Relaxed structures: amorphous Zr38La34Hf28 oxynitride with 27% N

A learned potential made each cell by melting and quenching, and DFT then relaxed it at 0 K.

A cell of the glass, with its volume free (Hf11La13N17O46Zr15), relaxed in r2SCAN+rVV10:
102
Lattice="11.3314 0 0 0 11.3314 0 0 0 11.3314" pbc="T T T"
N 4.932 1.522 0.145
Hf 10.414 6.427 0.22
O 5.18 10.152 0.221
Hf 1.036 9.481 0.319
N 8.038 3.042 0.558
La 6.328 7.099 0.565
O 7.546 11.221 0.923
O 0.668 7.437 0.971
Zr 3.657 0.16 1.134
O 10.766 4.457 1.107
O 7.886 8.719 1.28
Hf 1.034 2.926 1.402
O 10.146 10.016 1.748
O 2.773 1.85 1.861
Zr 8.532 4.785 1.905
O 3.216 6.431 1.909
La 9.154 1.305 1.977
La 5.805 2.845 1.963
O 9.382 6.695 2.044
O 6.625 5.203 2.239
Zr 6.262 9.957 2.2
O 0.167 1.276 2.322
N 1.884 9.946 2.387
O 5.69 8.046 2.632
Hf 9.036 8.55 3.026
N 4.617 11.1 2.983
O 9.276 3.448 3.172
O 1.386 3.709 3.202
La 1.304 7.382 3.204
Hf 0.16 10.844 3.22
O 7.394 1.666 3.575
La 4.608 5.956 3.582
N 7.552 9.84 3.792
O 10.829 8.951 3.953
La 3.192 2.227 4.118
O 4.911 3.653 4.069
Hf 3.124 10.218 4.159
O 9.739 0.248 4.303
O 10.988 5.959 4.313
O 2.38 5.755 4.597
N 3.507 8.345 4.74
O 8.47 7.53 4.755
Zr 7.698 0.17 5.028
Zr 8.541 3.066 5.035
Hf 0.827 4.431 4.994
O 1.314 11.091 4.951
N 7.623 4.795 5.328
La 6.157 8.287 5.338
Hf 9.397 5.903 5.516
O 3.662 0.404 5.709
O 1.657 2.653 5.771
N 10.297 3.827 5.935
Hf 2.724 7.055 6.183
La 10.605 9.943 6.167
O 6.182 10.51 6.181
N 6.999 2.032 6.328
N 4.739 5.976 6.259
O 0.97 8.123 6.422
Zr 5.883 4.184 6.464
O 1.256 5.357 6.949
N 8.691 11.267 6.89
Zr 1.878 1.047 7.003
Hf 5.13 0.83 7.077
O 4.482 2.76 7.123
O 9.924 6.075 7.4
O 6.545 8.035 7.644
O 9.389 8.742 7.802
O 0.436 11.239 7.8
Zr 11.224 4.131 7.894
O 3.42 7.886 7.882
Zr 8.176 1.609 8.11
Zr 7.65 9.852 8.086
O 3.409 0.596 8.301
N 6.491 4.983 8.413
Zr 4.867 6.394 8.364
O 1.164 2.417 8.461
La 0.295 7.56 8.51
O 5.869 11.005 8.719
N 9.699 2.779 8.795
La 8.283 6.788 8.848
O 3.469 5.134 9.054
O 6.555 2.182 9.323
Zr 10.858 0.781 9.5
La 3.845 9.546 9.49
N 8.608 0.121 9.638
La 3.512 2.889 9.614
N 11.042 5.303 9.792
O 7.524 8.912 9.977
O 4.747 7.378 10.248
O 1.855 8.322 10.186
Hf 6.838 4.005 10.275
O 9.981 7.99 10.442
Zr 6.409 0.424 10.63
N 10.986 10.484 10.596
Zr 9.88 3.662 10.666
N 8.359 5.491 10.995
O 2.453 10.771 11.005
La 2.69 6.072 11.103
Zr 9.028 9.817 11.093
O 11.062 2.064 11.18
O 2.173 3.762 11.316
O 5.267 4.468 11.259

A cell of the glass, with its volume free (Hf11La13N17O46Zr15), relaxed in r2SCAN+rVV10:
102
Lattice="11.4385 0 0 0 11.4385 0 0 0 11.4385" pbc="T T T"
N 8.024 6.067 0.033
O 1.508 5.001 0.054
Zr 5.892 6.256 0.052
O 2.411 10.971 0.295
N 3.541 2.217 0.51
N 10.122 3.457 0.624
O 0.48 1.169 0.694
Zr 8.12 4.053 0.74
O 0.661 7.655 0.733
N 6.073 0.989 0.86
O 5.909 4.333 0.858
N 4.697 10.065 0.861
La 10.744 5.748 1.022
O 10.862 9.895 1.015
O 8.958 0.504 1.457
O 8.032 9.103 1.549
Hf 4.198 0.545 1.677
O 5.665 7.035 1.939
Hf 1.034 10.842 1.879
Zr 4.134 8.488 2.003
La 2.606 4.224 2.122
Zr 10.187 2.153 2.199
N 8.095 2.826 2.402
Zr 9.406 10.134 2.539
Zr 7.07 1.132 2.695
O 9.003 5.281 2.727
N 2.101 9.28 2.725
O 0.79 3.035 2.832
O 3.054 6.653 2.769
O 0.623 5.781 2.947
La 7.729 7.206 3.038
O 2.341 0.601 3.056
N 11.067 0.104 3.405
N 5.093 1.277 3.427
Zr 1.374 7.569 3.589
O 7.925 11.016 3.819
O 9.535 8.62 3.909
O 4.818 8.988 3.894
Hf 0.889 1.559 4.14
Hf 8.232 3.867 4.178
N 10.138 2.668 4.36
N 3.378 3.96 4.549
N 6.374 4.754 4.625
La 4.467 6.427 4.734
Zr 5.25 2.892 4.769
O 7.343 2.14 4.918
La 11.162 4.882 4.878
La 2.921 10.343 4.942
O 2.51 7.834 5.254
La 9.26 0.746 5.443
O 11.306 7.275 5.37
N 7.249 7.638 5.422
O 8.977 5.308 5.532
La 6.486 9.93 5.499
Zr 9.409 7.931 6.046
N 1.518 1.514 6.117
Zr 2.54 3.312 6.377
O 4.52 10.825 6.391
Hf 7.103 5.8 6.453
O 8.748 9.87 6.496
O 4.556 2.475 6.631
O 1.007 4.632 6.745
O 1.456 10.176 6.837
N 4.985 5.959 7.115
O 6.859 0.419 7.246
La 1.37 7.922 7.402
O 10.38 0.505 7.501
O 6.87 4.113 7.6
O 8.492 6.707 7.744
O 10.525 8.53 7.771
Zr 1.024 0.365 7.855
Zr 5.038 0.474 8.044
O 2.899 3.615 8.343
Hf 4.908 3.963 8.267
La 7.899 2.325 8.388
O 3.727 8.748 8.427
Hf 9.528 10.281 8.386
Zr 4.553 7.025 8.805
O 9.979 3.302 8.934
O 2.407 6.354 8.975
La 0.564 4.322 9.055
O 2.788 0.154 9.168
N 5.446 2.194 9.205
O 0.84 1.959 9.404
O 8.437 0.087 9.574
O 5.317 10.574 9.557
O 11.207 10.638 9.559
Hf 8.548 7.07 9.715
O 6.444 7.453 9.739
O 4.95 5.115 9.932
O 1.575 8.737 9.993
O 9.035 8.988 10.068
O 10.6 6.838 10.161
Zr 3.599 9.757 10.33
La 10.129 1.501 10.517
O 7.636 2.792 10.718
Hf 11.137 8.841 10.716
Hf 2.092 1.3 10.838
Zr 2.117 6.873 10.905
Hf 5.524 2.616 11.198
N 3.981 7.611 11.185
La 7.027 10.418 11.221

A cell of the glass, with its volume free (Hf11La13N17O46Zr15), relaxed in r2SCAN+rVV10:
102
Lattice="11.3317 0 0 0 11.3317 0 0 0 11.3317" pbc="T T T"
Hf 8.584 0.182 0.1
N 11.288 4.016 0.246
La 4.648 8.433 0.169
N 2.766 4.338 0.355
N 8.305 4.026 0.657
La 10.295 8.422 0.737
O 8.355 6.886 0.911
N 9.78 1.58 0.969
O 3.819 11.023 0.961
N 5.356 5.775 1.063
N 6.946 0.888 1.245
Hf 1.315 2.699 1.188
N 0.484 6.665 1.182
Hf 1.988 10.334 1.502
O 9.273 10.322 1.577
Hf 4.949 1.309 1.692
N 1.031 0.769 1.989
N 3.079 8.48 1.995
Hf 4.178 4.481 2.12
La 10.132 5.141 2.065
O 3.211 2.516 2.189
Zr 7.807 2.72 2.183
O 5.716 8.876 2.284
Hf 10.461 0.358 2.615
N 5.783 3.076 2.607
O 0.402 9.181 2.567
Zr 1.582 7.332 2.767
La 6.736 6.816 2.913
La 7.277 10.436 2.9
O 0.641 3.511 3.093
O 2.589 5.531 3.393
O 5.087 0.084 3.48
O 8.903 1.446 3.492
N 8.16 4.522 3.696
Zr 4.089 9.351 3.712
O 5.098 5.386 3.759
O 2.383 10.495 3.817
O 11.177 6.26 4.026
La 2.227 1.414 4.118
O 9.514 10.249 4.095
O 8.327 7.369 4.557
O 11.212 0.626 4.665
O 2.489 8.007 4.653
Zr 6.158 3.785 4.755
Hf 0.895 4.678 4.781
O 5.241 7.928 4.761
Zr 3.78 6.379 5.076
La 0.333 9.584 5.091
N 4.408 2.403 5.248
Hf 9.132 0.617 5.315
Zr 8.931 5.609 5.325
O 7.281 10.947 5.266
O 7.222 2.126 5.467
Hf 5.592 0.808 5.734
O 1.558 2.868 5.836
O 4.367 10.442 5.975
N 2.345 5.226 6.115
O 4.921 4.841 6.166
O 10.668 4.762 6.226
O 7.386 4.74 6.303
La 7.741 8.884 6.258
Hf 3.422 3.444 6.71
O 9.941 10.268 6.667
O 9.532 1.586 7.076
O 3.779 7.282 7.116
N 8.65 6.891 7.489
Zr 4.027 9.284 7.537
O 0.631 7.237 7.574
O 5.798 1.327 7.659
La 0.237 2.811 7.796
La 7.689 2.978 7.865
La 5.929 6.107 7.92
O 5.919 8.623 7.867
Hf 2.312 6.121 8.003
O 1.905 9.796 7.953
Zr 10.288 5.962 8.244
O 2.806 2.18 8.288
O 7.816 10.424 8.259
Zr 9.649 11.268 8.427
O 3.773 4.643 8.54
O 0.257 0.649 8.774
N 9.654 4.051 8.884
O 1.01 4.836 8.957
Zr 0.956 8.503 9.297
O 4.019 10.402 9.305
O 6.518 4.42 9.446
Zr 2.05 0.077 9.573
La 8.015 8.475 9.582
La 5.914 0.299 9.702
O 8.509 1.365 9.71
N 2.381 7.221 9.833
O 10.555 7.342 9.853
Zr 3.473 3.194 10.068
O 6.268 7.103 10.127
O 9.728 10.147 10.182
O 2.014 1.813 10.743
Zr 9.631 3.116 10.783
N 1.329 9.977 10.849
O 4.846 2.096 10.979
Zr 1.283 5.573 10.98
O 6.941 9.951 10.994
Zr 6.908 5.443 11.182

A cell of the glass, with its volume free (Hf10La14N16O45Zr14), relaxed in r2SCAN+rVV10:
99
Lattice="11.2722 0 0 0 11.2722 0 0 0 11.2722" pbc="T T T"
N 3.671 0.797 0.077
Zr 0.652 6.201 0.159
O 5.26 3.807 0.348
N 7.263 1.277 0.522
O 7.882 3.891 0.539
O 4.686 8.673 0.539
O 1.646 8.086 0.563
O 10.257 7.414 0.685
Zr 3.583 2.575 0.93
La 5.465 10.998 0.926
La 9.151 10.926 1.084
O 2.382 5.451 1.308
N 1.455 2.528 1.557
N 0.355 10.491 1.727
La 8.883 5.711 1.803
O 6.978 7.308 1.799
Hf 6.735 2.761 2.003
La 4.633 5.841 1.954
O 11.23 5.608 2.172
N 4.88 1.876 2.533
Hf 1.363 4.231 2.666
La 0.271 8.271 2.786
O 6.333 4.591 3.026
O 6.121 10.267 3.25
N 8.145 1.947 3.337
La 0.497 0.788 3.366
O 8.981 10.394 3.407
N 3.249 4.217 3.671
O 5.075 6.994 3.909
O 9.688 7.347 4.015
La 7.196 8.049 3.963
O 8.982 4.737 4.094
Hf 7.512 0.143 4.326
O 2.712 0.503 4.436
Hf 3.852 2.283 4.357
N 0.366 3.798 4.529
O 0.45 9.791 4.521
La 4.344 10.002 4.754
Hf 8.953 2.909 4.975
Zr 5.645 5.225 5.012
O 1.131 6.572 4.984
Zr 10.506 5.658 5.12
Hf 2.441 5.004 5.448
O 5.171 3.206 5.48
O 7.574 9.82 5.639
O 5.504 0.628 5.675
La 9.757 8.99 5.946
N 11.169 1.012 5.963
O 8.04 1.3 5.993
N 6.89 6.547 5.998
O 2.596 2.989 6.094
O 7.388 3.78 6.078
O 2.748 9.135 6.209
Zr 1.314 10.68 6.167
N 4.078 5.743 6.371
Zr 0.588 2.836 6.511
O 9.932 3.996 6.607
O 5.246 9.116 6.825
Zr 6.254 2.161 6.866
N 9.809 6.525 7.006
Hf 8.104 5.277 7.231
O 1.243 4.976 7.299
N 0.289 9.534 7.437
Hf 5.536 7.17 7.505
La 1.342 7.377 7.569
O 2.65 0.151 7.662
La 6.913 10.406 7.96
Hf 3.625 9.599 8.059
O 9.008 9.824 8.111
O 4.759 2.42 8.32
O 6.104 5.283 8.373
La 10.522 0.294 8.529
N 3.767 7.545 8.52
O 7.525 1.477 8.648
N 0.119 2.747 8.619
La 3.572 4.617 8.612
Hf 10.61 4.672 8.71
O 6.769 8.061 8.951
N 8.526 4.35 9.107
O 4.845 10.833 9.109
Zr 3.423 1.136 9.324
O 11.16 6.583 9.44
La 9.406 8.067 9.643
O 2.514 9.38 9.767
O 1.27 0.612 10.031
O 2.252 5.991 10.037
O 2.675 2.983 10.173
Zr 6.731 4.954 10.322
Zr 8.255 2.311 10.353
O 10.562 9.972 10.446
Zr 3.346 7.628 10.54
Zr 0.652 2.506 10.694
O 11.043 4.381 10.801
O 5.141 6.332 10.761
O 7.885 6.461 10.842
O 10.011 1.487 10.861
Zr 6.511 7.978 11.185
O 7.582 9.646 11.164
Zr 1.117 10.142 11.167

A cell of the glass, with its volume free (Hf11La13N17O44Zr14), relaxed in r2SCAN+rVV10:
99
Lattice="11.2494 0 0 0 11.2494 0 0 0 11.2494" pbc="T T T"
Hf 3.583 10.044 0.05
N 6.641 3.116 0.074
O 9.302 0.54 0.17
O 3.312 5.041 0.345
La 1.961 7.118 0.636
Zr 1.512 1.824 0.675
La 7.312 10.277 0.65
O 5.038 11.127 0.804
Hf 9.752 7.228 0.941
O 3.407 2.227 1.085
N 0.176 8.634 1.144
O 0.128 5.653 1.168
O 7.792 6.459 1.227
N 9.121 3.267 1.29
La 5.427 7.155 1.278
N 0.289 0.248 1.451
O 2.81 9.599 1.831
Hf 10.011 1.51 2.078
Zr 7.013 2.854 2.134
N 0.609 2.938 2.313
O 6.025 4.687 2.398
O 8.025 0.786 2.52
La 3.754 4.089 2.482
O 3.452 6.652 2.57
O 6.143 9.075 2.618
Zr 0.759 9.853 2.696
O 5.43 1.894 2.894
Hf 0.139 4.817 3.094
O 9.988 6.564 3.081
La 4.432 10.825 3.124
O 10.136 10.039 3.614
La 7.989 5.502 3.663
O 10.08 1.456 4.107
O 1.847 5.099 4.092
O 2.068 11.086 4.075
O 1.286 8.484 4.198
N 7.527 3.16 4.336
Hf 8.551 11.137 4.393
Zr 3.041 6.966 4.585
La 1.235 1.909 4.735
O 6.285 11.223 4.83
Hf 5.944 1.961 4.906
N 10.551 4.348 4.902
O 3.873 8.904 4.86
O 3.927 2.378 4.964
O 4.802 6.235 5.17
La 10.251 8.051 5.249
La 6.232 8.451 5.181
O 7.619 6.621 5.525
O 8.373 9.434 5.463
Hf 9.197 2.837 5.657
Zr 2.154 9.771 5.733
N 8.555 0.887 6.211
Hf 0.866 5.017 6.185
N 1.716 6.873 6.291
N 0.295 9.802 6.648
O 2.695 0.408 6.686
O 10.935 1.956 6.699
N 2.003 3.402 6.653
O 5.711 2.164 6.931
O 8.39 4.113 6.95
La 6.123 5.159 6.98
Hf 3.631 2.351 7.087
Zr 10.255 0.011 7.298
O 6.22 9.039 7.466
La 6.832 0.038 7.628
N 10.294 7.103 7.639
O 2.823 9.095 7.726
O 0.037 4.466 7.964
Zr 1.004 7.696 8.128
O 4.7 6.668 8.198
Zr 9.446 5.27 8.307
Zr 0.81 2.634 8.436
O 8.909 10.498 8.535
O 4.336 3.857 8.574
Zr 2.107 10.876 8.666
O 2.712 1.742 8.827
O 7.48 5.908 8.767
O 0.221 0.63 8.854
Zr 4.747 8.583 8.862
La 8.351 8.251 9.006
O 4.17 10.653 9.31
O 1.925 6.39 9.42
O 0.797 9.3 9.54
N 9.068 3.619 9.702
Zr 3.812 5.52 9.674
O 6.819 0.863 9.802
O 6.381 8.881 10.207
La 4.742 1.899 10.413
N 0.718 3.011 10.483
N 9.598 6.044 10.483
Hf 8.243 2.058 10.574
O 5.664 5.785 10.661
N 3.834 8.093 10.726
O 2.109 0.054 10.767
Zr 7.525 5.111 10.779
Zr 10.814 10.149 11.046
Hf 10.515 4.198 11.224
N 9.132 8.944 11.169

A cell of the glass, with its volume free (Hf11La13N17O46Zr15), relaxed in r2SCAN+rVV10:
102
Lattice="11.4947 0 0 0 11.4947 0 0 0 11.4947" pbc="T T T"
O 7.211 5.673 0.029
Zr 1.877 10.948 0.113
O 5.283 1.838 0.151
La 0.809 3.377 0.296
O 2.781 5.328 0.288
Hf 2.124 7.279 0.499
O 10.627 4.993 0.75
Hf 7.371 7.465 0.69
La 10.338 9.138 0.844
Hf 3.825 1.811 1.537
Zr 7.023 1.236 1.577
O 0.448 7.622 1.594
N 3.252 11.357 1.733
O 4.694 3.91 1.822
O 0.593 10.995 1.879
O 11.005 2.256 2.045
O 7.233 3.192 2.009
O 8.978 7.288 2.006
La 4.637 9.266 1.959
O 6.721 10.559 2.169
O 2.243 2.955 2.297
Zr 3.038 5.031 2.461
Zr 10.501 5.953 2.458
N 3.115 7.184 2.454
O 6.29 7.598 2.55
O 8.586 0.834 2.843
O 9.806 10.003 2.935
Hf 10.615 0.497 2.985
N 5.288 1.517 3.045
N 1.053 5.303 3.071
Hf 2.211 11.232 3.454
Zr 0.429 3.348 3.624
Hf 5.79 3.579 3.585
N 10.065 4.31 3.591
Hf 1.414 7.55 3.612
Hf 8 10.498 3.642
O 0.809 1.122 4.025
O 1.397 9.528 4.096
O 4.074 10.321 4.096
N 3.993 4.59 4.266
Hf 6.844 7.213 4.386
O 10.996 7.211 4.43
N 7.046 5.162 4.558
Zr 5.058 0.597 4.926
N 7.933 8.827 5.015
N 10.127 0.185 5.065
O 7.122 0.001 5.244
Zr 8.882 4.44 5.152
O 2.963 0.79 5.255
Zr 3.892 6.28 5.355
O 5.367 2.556 5.516
N 2.121 7.223 5.525
O 0.624 3.126 5.632
La 10.424 9.341 5.595
N 5.381 7.686 5.833
O 8.283 2.735 5.936
Zr 0.556 0.909 6.207
La 3.146 9.561 6.173
La 3.101 3.125 6.346
Zr 0.189 6.393 6.33
Hf 8.729 0.828 6.447
O 5.118 10.699 6.612
O 9.98 5.233 6.657
Zr 6.838 9.644 6.693
O 0.909 10.463 6.78
O 4.053 5.401 7.174
O 8.656 10.392 7.308
O 10.415 1.325 7.54
La 6.529 3.535 7.523
N 10.986 7.822 7.486
O 1.35 5.223 7.564
N 1.695 1.757 7.72
O 6.992 5.863 7.917
Hf 5.358 6.955 7.964
O 7.607 1.301 8.201
La 11.214 3.505 8.253
O 3.627 8.389 8.336
O 6.378 8.618 8.429
N 4.601 2.414 8.582
La 9.01 6.811 8.815
La 1.094 9.11 8.897
Zr 2.556 5.532 9.173
Zr 2.912 1.568 9.287
O 9.699 4.862 9.465
O 4.485 6.107 9.634
O 2.828 10.942 9.614
La 9.753 0.366 9.721
O 1.975 3.71 9.687
Zr 6.385 1.321 9.869
O 6.923 3.42 9.873
O 5.548 11.017 9.868
O 1.418 6.93 10.048
Zr 4.532 9.389 9.954
O 10.693 2.361 10.33
N 0.038 10.331 10.6
O 8.736 8.178 10.88
La 5.304 4.439 11.115
N 7.993 1.102 11.224
O 2.367 1.535 11.358
La 8.807 3.702 11.371
O 5.739 8.473 11.409
N 2.954 9.057 11.477
